Relaxed structures from a DFT study of anatase TiO2 with 2 Al for Ti and 1 O vacancy in 24 formula units; lowest arrangement found, stress-free

They can include metastable forms, forms that only their symmetry keeps from distorting, and reference structures, such as a clean host or a free molecule. Many lattices were held, and may come from another functional. Learned potentials proposed many of the starting structures, and made any amorphous part.

A crystal, started in the anatase structure (Al2Ti22O47), loosely relaxed in PBEsol with the lattice free:
{"group": "Pm", "cell": {"a": 9.599, "b": 7.485, "c": 11.356, "beta": 90.33}, "sites": [["Al", "1a", 0.7313, 0, 0.1954], ["Al", "1a", 0.7322, 0, 0.815], ["O", "1a", 0.1999, 0, 0.3271], ["O", "1a", 0.2057, 0, 0.6655], ["O", "1a", 0.2068, 0, 0.9977], ["O", "1a", 0.5396, 0, 0.5046], ["O", "1a", 0.5399, 0, 0.177], ["O", "1a", 0.5411, 0, 0.8302], ["O", "1a", 0.7879, 0, 0.3454], ["O", "1a", 0.8024, 0, 0.6683], ["O", "1a", 0.8919, 0, 0.8952], ["O", "1a", 0.9214, 0, 0.1625], ["O", "1a", 0.9637, 0, 0.4963], ["O", "1b", 0.2014, 0.5, 0.6645], ["O", "1b", 0.2018, 0.5, 0.3361], ["O", "1b", 0.209, 0.5, 0.9961], ["O", "1b", 0.5383, 0.5, 0.5009], ["O", "1b", 0.5399, 0.5, 0.8391], ["O", "1b", 0.5423, 0.5, 0.1695], ["O", "1b", 0.7885, 0.5, 0.3368], ["O", "1b", 0.7911, 0.5, 0.0024], ["O", "1b", 0.7915, 0.5, 0.6697], ["O", "1b", 0.9522, 0.5, 0.1705], ["O", "1b", 0.9546, 0.5, 0.5035], ["O", "1b", 0.9553, 0.5, 0.8383], ["O", "2c", 0.0375, 0.2485, 0.33], ["O", "2c", 0.038, 0.2466, 0.6783], ["O", "2c", 0.0463, 0.2534, 0.0131], ["O", "2c", 0.2878, 0.2463, 0.5007], ["O", "2c", 0.29, 0.2492, 0.8345], ["O", "2c", 0.2916, 0.2521, 0.168], ["O", "2c", 0.4521, 0.2554, 0.6684], ["O", "2c", 0.453, 0.2519, 0.336], ["O", "2c", 0.4566, 0.2464, 0.0022], ["O", "2c", 0.702, 0.2511, 0.5067], ["O", "2c", 0.7021, 0.2485, 0.8318], ["O", "2c", 0.705, 0.2444, 0.1665], ["Ti", "1a", 0.0056, 0, 0.0149], ["Ti", "1a", 0.7397, 0, 0.5053], ["Ti", "1a", 0.9934, 0, 0.3262], ["Ti", "1a", 0, 0, 0.649], ["Ti", "1b", 0.7467, 0.5, 0.8365], ["Ti", "1b", 0.7475, 0.5, 0.1678], ["Ti", "1b", 0.7488, 0.5, 0.5031], ["Ti", "1b", 0.9936, 0.5, 0.336], ["Ti", "1b", 0.9946, 0.5, 0.6729], ["Ti", "1b", 0.9972, 0.5, 0.0046], ["Ti", "2c", 0.2483, 0.2506, 0.3333], ["Ti", "2c", 0.2485, 0.2506, 0.6705], ["Ti", "2c", 0.2508, 0.2524, 0.0013], ["Ti", "2c", 0.4924, 0.2532, 0.5021], ["Ti", "2c", 0.4991, 0.2505, 0.8357], ["Ti", "2c", 0.4991, 0.2499, 0.168]]}

A crystal, started in the anatase structure (Al2Ti22O47), loosely relaxed in PBEsol with the lattice free:
{"group": "P2/m", "cell": {"a": 7.594, "b": 11.21, "c": 9.599, "beta": 90.67}, "sites": [["Al", "2n", 0.4121, 0.5, 0.3679], ["O", "1f", 0, 0.5, 0.5], ["O", "2m", 0.1284, 0, 0.0823], ["O", "2m", 0.1307, 0, 0.6682], ["O", "2m", 0.373, 0, 0.3329], ["O", "2m", 0.376, 0, 0.9178], ["O", "2n", 0.1258, 0.5, 0.8409], ["O", "2n", 0.3641, 0.5, 0.5608], ["O", "2n", 0.3969, 0.5, 0.1732], ["O", "4o", 0.1197, 0.1651, 0.8346], ["O", "4o", 0.1232, 0.1671, 0.4187], ["O", "4o", 0.1268, 0.3346, 0.0843], ["O", "4o", 0.1299, 0.3319, 0.675], ["O", "4o", 0.3678, 0.3393, 0.337], ["O", "4o", 0.3735, 0.3309, 0.92], ["O", "4o", 0.3759, 0.1694, 0.5825], ["O", "4o", 0.3785, 0.1691, 0.1713], ["Ti", "2m", 0.1279, 0, 0.8806], ["Ti", "2m", 0.3783, 0, 0.1301], ["Ti", "2n", 0.1515, 0.5, 0.6419], ["Ti", "4o", 0.1244, 0.3297, 0.8801], ["Ti", "4o", 0.1267, 0.1658, 0.6238], ["Ti", "4o", 0.3728, 0.1721, 0.3775], ["Ti", "4o", 0.3768, 0.3343, 0.125]]}

A crystal, started in the anatase structure (Al2Ti22O47), loosely relaxed in PBEsol with the lattice free:
{"group": "Pm", "cell": {"a": 9.59, "b": 7.484, "c": 11.374, "beta": 90.37}, "sites": [["Al", "1a", 0.2315, 0, 0.6483], ["Al", "1a", 0.5085, 0, 0.4792], ["O", "1a", 0.0356, 0, 0.0059], ["O", "1a", 0.0404, 0, 0.6615], ["O", "1a", 0.0428, 0, 0.3423], ["O", "1a", 0.2803, 0, 0.1774], ["O", "1a", 0.3171, 0, 0.5075], ["O", "1a", 0.3537, 0, 0.7655], ["O", "1a", 0.4366, 0, 0.0031], ["O", "1a", 0.4567, 0, 0.3278], ["O", "1a", 0.7024, 0, 0.493], ["O", "1a", 0.7028, 0, 0.1646], ["O", "1a", 0.7078, 0, 0.8288], ["O", "1b", 0.0386, 0.5, 0.6715], ["O", "1b", 0.0412, 0.5, 0.0023], ["O", "1b", 0.0415, 0.5, 0.3307], ["O", "1b", 0.2893, 0.5, 0.1656], ["O", "1b", 0.2901, 0.5, 0.8321], ["O", "1b", 0.292, 0.5, 0.4989], ["O", "1b", 0.4528, 0.5, 0.9996], ["O", "1b", 0.4547, 0.5, 0.6683], ["O", "1b", 0.4556, 0.5, 0.3326], ["O", "1b", 0.7007, 0.5, 0.4963], ["O", "1b", 0.705, 0.5, 0.1659], ["O", "1b", 0.7078, 0.5, 0.8283], ["O", "2c", 0.2011, 0.2504, 0.6572], ["O", "2c", 0.2052, 0.2463, 0.9932], ["O", "2c", 0.2053, 0.2495, 0.3391], ["O", "2c", 0.5378, 0.2444, 0.5058], ["O", "2c", 0.5402, 0.2503, 0.1626], ["O", "2c", 0.5452, 0.2516, 0.8386], ["O", "2c", 0.7893, 0.2489, 0.6646], ["O", "2c", 0.7898, 0.2502, 0.3317], ["O", "2c", 0.7915, 0.2517, 0.9988], ["O", "2c", 0.9523, 0.2566, 0.4991], ["O", "2c", 0.9551, 0.248, 0.1673], ["O", "2c", 0.9563, 0.2472, 0.8326], ["Ti", "1a", 0.237, 0, 0.0267], ["Ti", "1a", 0.2481, 0, 0.3498], ["Ti", "1a", 0.502, 0, 0.1705], ["Ti", "1a", 0.5032, 0, 0.8519], ["Ti", "1b", 0.2464, 0.5, 0.6649], ["Ti", "1b", 0.2497, 0.5, 0.9967], ["Ti", "1b", 0.2503, 0.5, 0.3339], ["Ti", "1b", 0.4943, 0.5, 0.167], ["Ti", "1b", 0.4959, 0.5, 0.5027], ["Ti", "1b", 0.4973, 0.5, 0.8329], ["Ti", "2c", 0.7442, 0.2497, 0.5], ["Ti", "2c", 0.7507, 0.2511, 0.8291], ["Ti", "2c", 0.7511, 0.2527, 0.1661], ["Ti", "2c", 0.9937, 0.2518, 0.9978], ["Ti", "2c", 0.9954, 0.2514, 0.3349], ["Ti", "2c", 0.9989, 0.251, 0.6642]]}

A crystal, started in the anatase structure (Al2Ti22O47), loosely relaxed in PBEsol with the lattice free:
{"group": "Pm", "cell": {"a": 7.557, "b": 11.222, "c": 9.586, "beta": 90.41}, "sites": [["Al", "1a", 0.5364, 0, 0.9825], ["Al", "1a", 0.9802, 0, 0.9858], ["O", "1a", 0.0608, 0, 0.1639], ["O", "1a", 0.2437, 0, 0.4591], ["O", "1a", 0.485, 0, 0.1768], ["O", "1a", 0.5155, 0, 0.7905], ["O", "1a", 0.7382, 0, 0.4498], ["O", "1a", 0.7585, 0, 0.0432], ["O", "1a", 0.9955, 0, 0.7926], ["O", "1b", 0.0004, 0.5, 0.957], ["O", "1b", 0.253, 0.5, 0.7098], ["O", "1b", 0.2588, 0.5, 0.2947], ["O", "1b", 0.5022, 0.5, 0.544], ["O", "1b", 0.5066, 0.5, 0.9571], ["O", "1b", 0.7521, 0.5, 0.7075], ["O", "1b", 0.7588, 0.5, 0.2904], ["O", "1b", 0.9996, 0.5, 0.5445], ["O", "2c", 0.0028, 0.3319, 0.7927], ["O", "2c", 0.006, 0.331, 0.2066], ["O", "2c", 0.0146, 0.1633, 0.9553], ["O", "2c", 0.2457, 0.3347, 0.4594], ["O", "2c", 0.2522, 0.1657, 0.7058], ["O", "2c", 0.2543, 0.336, 0.0435], ["O", "2c", 0.2664, 0.1692, 0.2963], ["O", "2c", 0.4905, 0.1609, 0.9575], ["O", "2c", 0.5008, 0.1662, 0.5415], ["O", "2c", 0.5041, 0.3313, 0.7939], ["O", "2c", 0.5064, 0.3333, 0.2061], ["O", "2c", 0.7492, 0.332, 0.453], ["O", "2c", 0.7526, 0.1693, 0.7039], ["O", "2c", 0.7543, 0.3276, 0.0406], ["O", "2c", 0.7577, 0.1626, 0.2864], ["O", "2c", 0.9999, 0.1641, 0.54], ["Ti", "1a", 0.2581, 0, 0.2628], ["Ti", "1a", 0.724, 0, 0.2403], ["Ti", "1b", 0.0014, 0.5, 0.7539], ["Ti", "1b", 0.2509, 0.5, 0.5056], ["Ti", "1b", 0.5044, 0.5, 0.7546], ["Ti", "1b", 0.7509, 0.5, 0.5003], ["Ti", "2c", 0.0026, 0.1662, 0.748], ["Ti", "2c", 0.0047, 0.3282, 0.9993], ["Ti", "2c", 0.2507, 0.1706, 0.5013], ["Ti", "2c", 0.2564, 0.3348, 0.248], ["Ti", "2c", 0.5019, 0.1663, 0.7471], ["Ti", "2c", 0.5027, 0.3279, 0.9999], ["Ti", "2c", 0.7516, 0.166, 0.4992], ["Ti", "2c", 0.7566, 0.3333, 0.246]]}

A crystal, started in the anatase structure (Al2Ti22O47), loosely relaxed in PBEsol with the lattice free:
{"group": "Pm", "cell": {"a": 7.577, "b": 11.21, "c": 9.6, "beta": 90.64}, "sites": [["Al", "1b", 0.5163, 0.5, 0.7707], ["Al", "1b", 0.7764, 0.5, 0.4886], ["O", "1a", 0.0004, 0, 0.2057], ["O", "1a", 0.0035, 0, 0.7904], ["O", "1a", 0.2451, 0, 0.4565], ["O", "1a", 0.2491, 0, 0.043], ["O", "1a", 0.5041, 0, 0.2075], ["O", "1a", 0.5068, 0, 0.7941], ["O", "1a", 0.7487, 0, 0.4575], ["O", "1a", 0.7503, 0, 0.0424], ["O", "1b", 0.001, 0.5, 0.5536], ["O", "1b", 0.257, 0.5, 0.2875], ["O", "1b", 0.3405, 0.5, 0.6508], ["O", "1b", 0.506, 0.5, 0.9599], ["O", "1b", 0.7266, 0.5, 0.6837], ["O", "1b", 0.7659, 0.5, 0.2948], ["O", "1b", 0.9733, 0.5, 0.9556], ["O", "2c", 0.0031, 0.3319, 0.2054], ["O", "2c", 0.0076, 0.3382, 0.7893], ["O", "2c", 0.2489, 0.3372, 0.04], ["O", "2c", 0.2511, 0.3328, 0.4515], ["O", "2c", 0.2518, 0.1678, 0.7061], ["O", "2c", 0.255, 0.1658, 0.2908], ["O", "2c", 0.4935, 0.1665, 0.9582], ["O", "2c", 0.4991, 0.1661, 0.5435], ["O", "2c", 0.5026, 0.3336, 0.2072], ["O", "2c", 0.5101, 0.3335, 0.7967], ["O", "2c", 0.7372, 0.3392, 0.4604], ["O", "2c", 0.7503, 0.3289, 0.0445], ["O", "2c", 0.7528, 0.1686, 0.7068], ["O", "2c", 0.7556, 0.1688, 0.2958], ["O", "2c", 0.9987, 0.1676, 0.9539], ["O", "2c", 0.9999, 0.1704, 0.5418], ["Ti", "1a", 0.2535, 0, 0.2459], ["Ti", "1a", 0.5015, 0, 0.9993], ["Ti", "1a", 0.7523, 0, 0.2545], ["Ti", "1a", 0.9971, 0, 0.001], ["Ti", "1b", 0.2271, 0.5, 0.4928], ["Ti", "1b", 0.9533, 0.5, 0.7543], ["Ti", "2c", 0.0005, 0.3318, 0.0023], ["Ti", "2c", 0.0031, 0.1668, 0.7458], ["Ti", "2c", 0.2499, 0.1664, 0.5002], ["Ti", "2c", 0.254, 0.3323, 0.2465], ["Ti", "2c", 0.5009, 0.3318, 0.001], ["Ti", "2c", 0.5026, 0.1699, 0.75], ["Ti", "2c", 0.7469, 0.1718, 0.5017], ["Ti", "2c", 0.7512, 0.3337, 0.2486]]}

A crystal, started in the anatase structure (Al2Ti22O47), relaxed in PBEsol with the lattice free:
{"group": "P2/m", "cell": {"a": 9.598, "b": 7.474, "c": 11.397, "beta": 90.28}, "sites": [["Al", "2m", 0.361, 0, 0.7747], ["O", "1g", 0.5, 0, 0.5], ["O", "2m", 0.1628, 0, 0.4131], ["O", "2m", 0.1687, 0, 0.7565], ["O", "2m", 0.17, 0, 0.0881], ["O", "2m", 0.4123, 0, 0.9252], ["O", "2m", 0.4468, 0, 0.2515], ["O", "2n", 0.1641, 0.5, 0.4204], ["O", "2n", 0.1685, 0.5, 0.082], ["O", "2n", 0.1711, 0.5, 0.7518], ["O", "2n", 0.4171, 0.5, 0.9169], ["O", "2n", 0.418, 0.5, 0.5816], ["O", "2n", 0.4194, 0.5, 0.2504], ["O", "4o", 0.0796, 0.2539, 0.2498], ["O", "4o", 0.0829, 0.2497, 0.9178], ["O", "4o", 0.084, 0.2479, 0.5837], ["O", "4o", 0.3264, 0.2517, 0.4098], ["O", "4o", 0.3322, 0.25, 0.09], ["O", "4o", 0.3342, 0.2443, 0.746], ["Ti", "2m", 0.3634, 0, 0.3934], ["Ti", "2m", 0.3761, 0, 0.0833], ["Ti", "2n", 0.3758, 0.5, 0.4159], ["Ti", "2n", 0.3766, 0.5, 0.7484], ["Ti", "2n", 0.3778, 0.5, 0.0837], ["Ti", "4o", 0.1197, 0.2529, 0.4158], ["Ti", "4o", 0.1223, 0.2513, 0.0843], ["Ti", "4o", 0.1274, 0.2498, 0.7503]]}

A crystal, started in the anatase structure (Al2Ti22O47), relaxed in r2SCAN+rVV10 with the lattice free:
{"group": "P2/m", "cell": {"a": 9.575, "b": 7.483, "c": 11.401, "beta": 90.29}, "sites": [["Al", "2m", 0.3614, 0, 0.7747], ["O", "1g", 0.5, 0, 0.5], ["O", "2m", 0.1623, 0, 0.4122], ["O", "2m", 0.1692, 0, 0.7568], ["O", "2m", 0.1696, 0, 0.089], ["O", "2m", 0.4115, 0, 0.9248], ["O", "2m", 0.4469, 0, 0.2515], ["O", "2n", 0.1635, 0.5, 0.4207], ["O", "2n", 0.168, 0.5, 0.0819], ["O", "2n", 0.1713, 0.5, 0.7517], ["O", "2n", 0.4167, 0.5, 0.9168], ["O", "2n", 0.4177, 0.5, 0.5816], ["O", "2n", 0.4186, 0.5, 0.2504], ["O", "4o", 0.0796, 0.2548, 0.2499], ["O", "4o", 0.0835, 0.2493, 0.9178], ["O", "4o", 0.0846, 0.2473, 0.5837], ["O", "4o", 0.3267, 0.2517, 0.4097], ["O", "4o", 0.3328, 0.2499, 0.0899], ["O", "4o", 0.3352, 0.2433, 0.7456], ["Ti", "2m", 0.3635, 0, 0.3933], ["Ti", "2m", 0.3764, 0, 0.0833], ["Ti", "2n", 0.3756, 0.5, 0.4159], ["Ti", "2n", 0.3767, 0.5, 0.7483], ["Ti", "2n", 0.3774, 0.5, 0.0836], ["Ti", "4o", 0.1198, 0.2529, 0.4157], ["Ti", "4o", 0.1222, 0.2511, 0.0846], ["Ti", "4o", 0.1282, 0.2494, 0.7502]]}

A crystal, started in the anatase structure (Al2Ti22O47), relaxed in LDA with the lattice free:
{"group": "P2/m", "cell": {"a": 9.515, "b": 7.42, "c": 11.304, "beta": 90.31}, "sites": [["Al", "2m", 0.3611, 0, 0.7741], ["O", "1g", 0.5, 0, 0.5], ["O", "2m", 0.1619, 0, 0.4133], ["O", "2m", 0.1683, 0, 0.7566], ["O", "2m", 0.1697, 0, 0.0884], ["O", "2m", 0.4122, 0, 0.925], ["O", "2m", 0.4464, 0, 0.2512], ["O", "2n", 0.1641, 0.5, 0.4207], ["O", "2n", 0.1683, 0.5, 0.0818], ["O", "2n", 0.171, 0.5, 0.7522], ["O", "2n", 0.4167, 0.5, 0.9168], ["O", "2n", 0.4177, 0.5, 0.5816], ["O", "2n", 0.4189, 0.5, 0.2504], ["O", "4o", 0.0798, 0.2543, 0.2499], ["O", "4o", 0.0833, 0.2495, 0.9178], ["O", "4o", 0.0845, 0.2482, 0.5837], ["O", "4o", 0.3266, 0.2516, 0.4096], ["O", "4o", 0.3324, 0.2499, 0.0902], ["O", "4o", 0.3347, 0.2442, 0.7456], ["Ti", "2m", 0.3628, 0, 0.3934], ["Ti", "2m", 0.3764, 0, 0.0837], ["Ti", "2n", 0.3757, 0.5, 0.4159], ["Ti", "2n", 0.3766, 0.5, 0.7483], ["Ti", "2n", 0.3776, 0.5, 0.0836], ["Ti", "4o", 0.1197, 0.2529, 0.416], ["Ti", "4o", 0.1225, 0.2511, 0.0844], ["Ti", "4o", 0.1273, 0.2499, 0.7505]]}
